Relaxed structures: Pmmn TaNi3(001) on Pm-3m Ni3Ge(111)

2 cells of TaNi3(001) on 2 of Ni3Ge(111), with [010] along [10-1]; the film is strained by +2.8% and −1.2% in the plane and −0.4% along its normal. The learned potential PET-MAD placed the film on the substrate, for up to three pairs of terminations. DFT then relaxed up to 6 Å on each side of the interface, with the rest of the substrate held and the rest of the film rigid, and the same atoms of each slab alone.

The interface (12 Ge, 72 Ni and 12 Ta atoms), relaxed in r2SCAN+rVV10:
96
Lattice="4.9824 0 0 0 8.6298 0 0 0 38.4" pbc="T T F"
Ge 2.49 1.442 7.293
Ge 4.981 5.757 7.293
Ni 0.001 1.446 7.403
Ni 1.247 3.598 7.402
Ni 3.745 3.596 7.408
Ni 2.492 5.76 7.403
Ni 1.253 7.911 7.408
Ni 3.738 7.913 7.402
Ni 1.247 0.727 9.394
Ni 3.725 0.724 9.39
Ge 0.002 2.878 9.384
Ni 2.49 2.872 9.393
Ni 1.234 5.039 9.39
Ni 3.738 5.042 9.394
Ge 2.493 7.193 9.384
Ni 4.982 7.187 9.393
Ge 0 0.002 11.418
Ni 2.489 0.001 11.411
Ni 1.246 2.159 11.413
Ni 3.735 2.156 11.411
Ge 2.491 4.317 11.418
Ni 4.981 4.316 11.411
Ni 1.244 6.471 11.411
Ni 3.737 6.474 11.413
Ge 2.491 1.432 13.421
Ni 4.982 1.432 13.428
Ni 2.491 5.746 13.425
Ge 4.982 5.743 13.429
Ni 1.241 3.586 13.456
Ni 3.739 3.584 13.455
Ni 1.239 7.891 13.47
Ni 3.742 7.892 13.471
Ni 1.246 0.747 15.452
Ni 3.736 0.747 15.452
Ge 0 2.83 15.511
Ni 2.491 2.875 15.492
Ni 1.252 5.063 15.453
Ni 3.73 5.063 15.453
Ge 2.491 7.16 15.481
Ni 4.982 7.175 15.56
Ge 0 0.013 17.393
Ni 0 4.256 17.369
Ge 2.491 4.267 17.411
Ni 2.491 8.559 17.377
Ni 1.274 2.064 17.696
Ni 3.708 2.064 17.696
Ni 1.241 6.365 17.714
Ni 3.741 6.364 17.714
Ni 1.241 3.927 19.384
Ni 3.742 3.927 19.384
Ni 1.263 8.253 19.362
Ni 3.72 8.253 19.362
Ni 2.491 1.78 19.903
Ni 2.491 6.125 19.91
Ta 0 1.782 20.062
Ta 0 6.097 20.054
Ta 2.491 3.941 21.516
Ta 2.491 8.253 21.517
Ni 0 3.929 21.573
Ni 0 8.247 21.558
Ni 1.246 1.776 22.289
Ni 3.738 1.776 22.29
Ni 1.247 6.088 22.281
Ni 3.736 6.088 22.282
Ni 1.233 3.929 23.723
Ni 3.75 3.929 23.723
Ni 1.231 8.242 23.721
Ni 3.752 8.242 23.721
Ni 2.491 1.768 24.438
Ni 2.491 6.083 24.438
Ta 0.001 1.769 24.563
Ta 0.001 6.084 24.563
Ta 2.491 3.926 25.911
Ta 2.491 8.241 25.911
Ni 4.982 3.927 26.035
Ni 4.982 8.242 26.035
Ni 1.249 1.768 26.752
Ni 3.733 1.77 26.752
Ni 1.249 6.083 26.752
Ni 3.733 6.085 26.752
Ni 1.251 3.927 28.183
Ni 3.735 3.926 28.184
Ni 1.251 8.242 28.183
Ni 3.735 8.241 28.184
Ni 2.492 1.767 28.87
Ni 2.492 6.082 28.87
Ta 0.001 1.77 29.032
Ta 0.001 6.085 29.032
Ta 2.494 3.923 30.359
Ta 2.494 8.238 30.359
Ni 0.003 3.926 30.504
Ni 0.003 8.241 30.504
Ni 1.232 1.766 31.145
Ni 3.754 1.765 31.145
Ni 1.232 6.081 31.145
Ni 3.754 6.08 31.145

The strained slab of Pmmn TaNi3(001) alone (36 Ni and 12 Ta atoms), relaxed in r2SCAN+rVV10:
48
Lattice="4.9824 0 0 0 8.6298 0 0 0 25.6" pbc="T T F"
Ni 1.256 3.9 6.88
Ni 3.729 3.9 6.88
Ni 1.256 8.215 6.88
Ni 3.729 8.215 6.88
Ni 2.492 1.743 7.479
Ni 2.492 6.058 7.479
Ta 0.001 1.742 7.708
Ta 0.001 6.057 7.708
Ta 2.492 3.901 8.993
Ta 2.492 8.216 8.993
Ni 0.001 3.9 9.155
Ni 0.001 8.215 9.155
Ni 1.25 1.743 9.852
Ni 3.735 1.743 9.852
Ni 1.25 6.058 9.852
Ni 3.735 6.058 9.852
Ni 1.242 3.901 11.273
Ni 3.742 3.901 11.273
Ni 1.242 8.215 11.273
Ni 3.742 8.216 11.273
Ni 2.492 1.742 12.002
Ni 2.492 6.057 12.002
Ta 0.001 1.743 12.127
Ta 0.001 6.058 12.127
Ta 2.492 3.9 13.474
Ta 2.492 8.215 13.474
Ni 0 3.902 13.599
Ni 0 8.217 13.599
Ni 1.249 1.743 14.315
Ni 3.733 1.744 14.316
Ni 1.249 6.058 14.315
Ni 3.733 6.059 14.316
Ni 1.252 3.901 15.747
Ni 3.735 3.901 15.747
Ni 1.252 8.216 15.747
Ni 3.735 8.215 15.747
Ni 2.492 1.742 16.433
Ni 2.492 6.056 16.433
Ta 0.001 1.744 16.595
Ta 0.001 6.059 16.595
Ta 2.495 3.897 17.922
Ta 2.495 8.212 17.922
Ni 0.003 3.9 18.067
Ni 0.003 8.215 18.067
Ni 1.232 1.741 18.709
Ni 3.754 1.739 18.709
Ni 1.232 6.056 18.709
Ni 3.754 6.054 18.709
